Relaxed point defects in NaFe2AsS2O12 (P-1)

Each is one defect in a periodic cell, named by the atoms that it adds and removes. Nearby atoms may have rearranged, and its site needn't be the most stable one. Unless it was free, the lattice is the bulk crystal's, which may come from another functional.

One O vacancy (As6Fe12Na6O71S12), relaxed in r2SCAN+rVV10:
107
Lattice="-4.7394 -2.604 -7.0009 8.8267 4.8705 -7.0138 3.3406 -12.5212 -13.9967" pbc="T T T"
O 4.651 -11.202 -25.152
Fe 5.594 -11.176 -23.465
O 5.318 -9.345 -23.105
O 7.91 -8.456 -22.77
As 6.289 -8.027 -22.719
O 3.797 -11.61 -22.596
S 3.136 -11.377 -21.297
O 2.55 -10.02 -21.261
O 2.098 -12.406 -21.167
O 5.728 -7.548 -21.207
O 6.968 -4.903 -21.113
Na 12.096 -7.622 -20.966
O 9.73 -7.781 -20.742
O 4.132 -11.489 -20.209
Fe 6.013 -6.154 -19.884
As 9.18 -7.312 -19.218
O 7.552 -6.923 -19.148
O 10.162 -6 -18.842
O 4.652 -7.21 -18.722
Fe 5.076 -11.476 -18.469
O 5.344 -9.496 -18.518
O 1.255 -12.182 -18.445
O 5.941 -4.756 -18.388
O 0.722 -8.693 -18.171
S 4.746 -8.346 -17.781
O 8.171 -4.159 -17.615
O 3.429 -11.683 -17.472
O 3.386 -8.711 -17.363
S 1.988 -11.926 -17.195
S 6.782 -4.438 -17.216
O 10.855 -4.149 -16.804
O 5.608 -8.05 -16.623
O 1.413 -10.745 -16.538
O 6.202 -3.267 -16.539
Fe 6.363 -1.202 -16.55
Fe 1.603 -8.642 -16.447
O 1.949 -13.077 -16.265
O 1.373 -6.791 -16.179
O 6.837 -5.566 -16.25
O 3.968 -5.884 -15.891
As 2.344 -5.473 -15.782
O -0.245 -8.948 -15.609
O 4.495 -1.441 -15.649
Fe 5.496 -6.628 -15.113
O 7.367 -1.359 -14.761
O 2.536 -8.938 -14.708
S -0.868 -8.698 -14.289
O -1.521 -7.377 -14.282
S 3.907 -1.3 -14.303
O 1.821 -5.065 -14.233
O 3.143 -0.032 -14.221
O 3.005 -2.453 -14.107
Na -0.554 -5.233 -14.007
Na 8.093 -5.039 -14.017
O 4.574 -7.899 -13.885
O 5.723 -5.256 -13.77
O 4.197 -10.288 -13.654
S 3.569 -8.959 -13.668
O 9.008 -2.755 -13.723
S 8.362 -1.421 -13.698
O 4.967 -1.256 -13.295
O 0.16 -8.699 -13.247
Fe 2.036 -3.7 -12.882
O 2.951 -8.68 -12.352
O 7.717 -1.225 -12.378
As 5.195 -4.808 -12.234
O 3.557 -4.462 -12.093
O 6.144 -3.461 -11.893
O 0.644 -4.686 -11.754
O 5.447 2.785 -11.6
Fe 1.112 -9.015 -11.5
Fe 5.91 -1.621 -11.543
O 1.917 -2.249 -11.422
O 6.034 0.472 -11.379
O 1.387 -6.936 -11.331
O -3.354 -5.997 -11.19
S 0.699 -5.774 -10.729
O 4.14 -1.621 -10.651
S 5.401 1.612 -10.7
Na -0.102 -0.453 -10.559
Na 8.377 0.16 -10.605
Na 3.671 -7.468 -10.482
O -0.692 -6.14 -10.438
O 3.98 1.33 -10.443
S 2.759 -1.911 -10.247
O 6.836 -1.578 -9.833
O 2.148 -0.733 -9.611
O 1.431 -5.36 -9.528
O 6.139 1.845 -9.435
O -2.608 -4.189 -9.334
O 2.807 -3.011 -9.262
O -0.111 -3.064 -8.698
As -1.778 -2.87 -8.728
Fe 1.432 -3.87 -7.971
Fe 6.108 3.325 -8.023
O 3.245 1.028 -7.737
O -2.478 -2.513 -7.245
O 0.544 -5.222 -6.801
O 5.006 -0.313 -6.811
O 1.833 -2.533 -6.687
S 4.24 0.94 -6.674
O 5.137 2.115 -6.67
Fe -2.044 -1.194 -5.852
O -0.5 -1.98 -5.294
O 3.553 0.917 -5.349
As 1.244 -1.936 -5.149
O 2.729 0.989 -2.849
